Relaxed structures from a DFT study of NH2NH adsorbed on Ru(0001) precovered with 9.8 F per nm²

They can include metastable forms and reference structures, such as a clean host or a free molecule. Learned potentials proposed many of the starting structures, and made any amorphous part.

A slab (F10H3N2Ru64), relaxed in rev-vdW-DF2 with the first 32 atoms held:
79
Lattice="10.8425 0 0 -5.4212 9.3898 0 0 0 22.5" pbc="T T F"
Ru 0 1.565 6
Ru 2.711 1.565 6
Ru 5.421 1.565 6
Ru 8.132 1.565 6
Ru -1.355 3.912 6
Ru 1.355 3.912 6
Ru 4.066 3.912 6
Ru 6.777 3.912 6
Ru -2.711 6.26 6
Ru 0 6.26 6
Ru 2.711 6.26 6
Ru 5.421 6.26 6
Ru -4.066 8.607 6
Ru -1.355 8.607 6
Ru 1.355 8.607 6
Ru 4.066 8.607 6
Ru 1.355 0.783 8.138
Ru 4.066 0.783 8.138
Ru 6.777 0.783 8.138
Ru 9.487 0.783 8.138
Ru 0 3.13 8.138
Ru 2.711 3.13 8.138
Ru 5.421 3.13 8.138
Ru 8.132 3.13 8.138
Ru -1.355 5.477 8.138
Ru 1.355 5.477 8.138
Ru 4.066 5.477 8.138
Ru 6.777 5.477 8.138
Ru -2.711 7.825 8.138
Ru 0 7.825 8.138
Ru 2.711 7.825 8.138
Ru 5.421 7.825 8.138
Ru 0.007 1.572 10.278
Ru 2.706 1.57 10.267
Ru 5.428 1.56 10.272
Ru 8.126 1.567 10.27
Ru -1.358 3.913 10.308
Ru 1.355 3.912 10.269
Ru 4.062 3.912 10.291
Ru 6.772 3.911 10.26
Ru 2.707 6.246 10.252
Ru -2.706 6.267 10.272
Ru -0.002 6.263 10.268
Ru 5.418 6.26 10.261
Ru -4.074 8.612 10.302
Ru -1.347 8.601 10.287
Ru 1.349 8.616 10.283
Ru 4.075 8.61 10.265
Ru 1.352 0.817 12.327
Ru 4.044 0.814 12.328
Ru 9.482 0.771 12.33
Ru 2.682 3.132 12.304
Ru 5.432 3.13 12.3
Ru 8.083 3.107 12.319
Ru -1.348 5.536 12.325
Ru 1.378 5.489 12.332
Ru 4.078 5.52 12.314
Ru 6.779 5.464 12.314
Ru -2.709 7.816 12.336
Ru 2.704 7.822 12.265
Ru 6.743 0.826 12.412
Ru 0.054 3.113 12.351
Ru -0.03 7.835 12.411
Ru 5.379 7.774 12.353
F -1.331 3.902 13.844
F -4.024 8.647 13.89
N 0.943 8.857 13.929
F 6.669 2.368 13.968
F 1.425 2.457 13.96
F 4.465 6.639 14.047
F -1.317 7.049 13.971
F 6.917 5.396 14.22
F 4.021 0.832 14.27
F 9.451 0.76 14.283
F 1.36 5.534 14.287
N 2.133 8.166 14.297
H 0.348 9.199 14.709
H 1.935 7.264 14.774
H 2.816 8.784 14.776

A slab (F10H3N2Ru64), relaxed in rev-vdW-DF2 with the first 32 atoms held:
79
Lattice="10.8425 0 0 -5.4212 9.3898 0 0 0 22.5" pbc="T T F"
Ru 0 1.565 6
Ru 2.711 1.565 6
Ru 5.421 1.565 6
Ru 8.132 1.565 6
Ru -1.355 3.912 6
Ru 1.355 3.912 6
Ru 4.066 3.912 6
Ru 6.777 3.912 6
Ru -2.711 6.26 6
Ru 0 6.26 6
Ru 2.711 6.26 6
Ru 5.421 6.26 6
Ru -4.066 8.607 6
Ru -1.355 8.607 6
Ru 1.355 8.607 6
Ru 4.066 8.607 6
Ru 1.355 0.783 8.138
Ru 4.066 0.783 8.138
Ru 6.777 0.783 8.138
Ru 9.487 0.783 8.138
Ru 0 3.13 8.138
Ru 2.711 3.13 8.138
Ru 5.421 3.13 8.138
Ru 8.132 3.13 8.138
Ru -1.355 5.477 8.138
Ru 1.355 5.477 8.138
Ru 4.066 5.477 8.138
Ru 6.777 5.477 8.138
Ru -2.711 7.825 8.138
Ru 0 7.825 8.138
Ru 2.711 7.825 8.138
Ru 5.421 7.825 8.138
Ru 8.134 1.545 10.291
Ru 0.011 1.563 10.288
Ru 2.713 1.559 10.266
Ru 5.418 1.562 10.285
Ru -1.349 3.907 10.277
Ru 1.359 3.91 10.255
Ru 4.067 3.908 10.253
Ru 6.774 3.907 10.279
Ru -2.708 6.25 10.296
Ru 2.715 6.242 10.276
Ru 0.002 6.259 10.267
Ru 5.423 6.259 10.261
Ru -4.061 8.605 10.281
Ru -1.356 8.604 10.281
Ru 1.353 8.613 10.27
Ru 4.073 8.612 10.269
Ru 1.426 0.747 12.338
Ru 4.025 0.769 12.321
Ru 2.709 3.145 12.319
Ru 8.134 3.138 12.334
Ru 0.013 3.164 12.306
Ru 5.401 3.158 12.311
Ru 4.113 5.439 12.295
Ru -1.313 5.46 12.342
Ru 1.327 5.452 12.294
Ru 6.754 5.477 12.319
Ru -2.714 7.816 12.327
Ru 0.015 7.809 12.334
Ru 2.709 7.79 12.295
Ru 5.408 7.806 12.332
Ru 6.865 0.735 12.422
Ru 9.41 0.741 12.408
F 0.021 1.478 13.84
F 5.444 1.479 13.857
F -2.667 6.221 13.902
F 2.7 0.01 13.954
N 8.142 0.355 14.006
F 0.115 4.764 13.956
F 5.278 4.754 13.958
F 2.698 3.13 14.235
F 8.134 3.112 14.272
F 0.04 7.82 14.288
F 5.388 7.814 14.288
N 2.718 8.359 14.363
H 8.132 1.027 14.794
H 1.838 8.095 14.845
H 3.602 8.087 14.836

A slab (F10H3N2Ru64), relaxed in rev-vdW-DF2 with the first 32 atoms held:
79
Lattice="10.8425 0 0 -5.4212 9.3898 0 0 0 22.5" pbc="T T F"
Ru 0 1.565 6
Ru 2.711 1.565 6
Ru 5.421 1.565 6
Ru 8.132 1.565 6
Ru -1.355 3.912 6
Ru 1.355 3.912 6
Ru 4.066 3.912 6
Ru 6.777 3.912 6
Ru -2.711 6.26 6
Ru 0 6.26 6
Ru 2.711 6.26 6
Ru 5.421 6.26 6
Ru -4.066 8.607 6
Ru -1.355 8.607 6
Ru 1.355 8.607 6
Ru 4.066 8.607 6
Ru 1.355 0.783 8.138
Ru 4.066 0.783 8.138
Ru 6.777 0.783 8.138
Ru 9.487 0.783 8.138
Ru 0 3.13 8.138
Ru 2.711 3.13 8.138
Ru 5.421 3.13 8.138
Ru 8.132 3.13 8.138
Ru -1.355 5.477 8.138
Ru 1.355 5.477 8.138
Ru 4.066 5.477 8.138
Ru 6.777 5.477 8.138
Ru -2.711 7.825 8.138
Ru 0 7.825 8.138
Ru 2.711 7.825 8.138
Ru 5.421 7.825 8.138
Ru 0.003 1.555 10.268
Ru 2.716 1.561 10.274
Ru 5.42 1.554 10.271
Ru 8.132 1.559 10.304
Ru -1.353 3.909 10.269
Ru 1.35 3.912 10.258
Ru 4.074 3.908 10.261
Ru 6.79 3.912 10.279
Ru -2.709 6.25 10.272
Ru 2.705 6.248 10.268
Ru 5.425 6.25 10.268
Ru 0.01 6.25 10.29
Ru -4.06 8.612 10.286
Ru -1.361 8.611 10.282
Ru 1.356 8.6 10.266
Ru 4.073 8.607 10.274
Ru 6.729 0.753 12.322
Ru 9.544 0.758 12.337
Ru 0.015 3.135 12.33
Ru 2.714 3.147 12.284
Ru 5.408 3.13 12.331
Ru 8.143 3.162 12.335
Ru -1.377 5.456 12.303
Ru 1.365 5.462 12.342
Ru 4.083 5.478 12.298
Ru 6.775 5.467 12.342
Ru -2.706 7.79 12.334
Ru -0.004 7.827 12.302
Ru 2.708 7.81 12.323
Ru 5.416 7.789 12.306
Ru 4.09 0.741 12.426
Ru 1.339 0.758 12.409
N 2.706 1.115 13.926
F 8.128 1.548 13.855
F -2.63 4.729 13.946
F 5.325 6.13 13.949
F 0.011 0.036 13.96
F -0.044 9.305 13.972
F 2.752 7.932 14.225
N 2.699 2.495 14.308
F -0.007 3.005 14.27
F 5.388 3.084 14.284
F 1.42 5.426 14.26
F -2.716 7.776 14.274
H 2.699 0.431 14.708
H 1.815 2.765 14.786
H 3.573 2.758 14.804
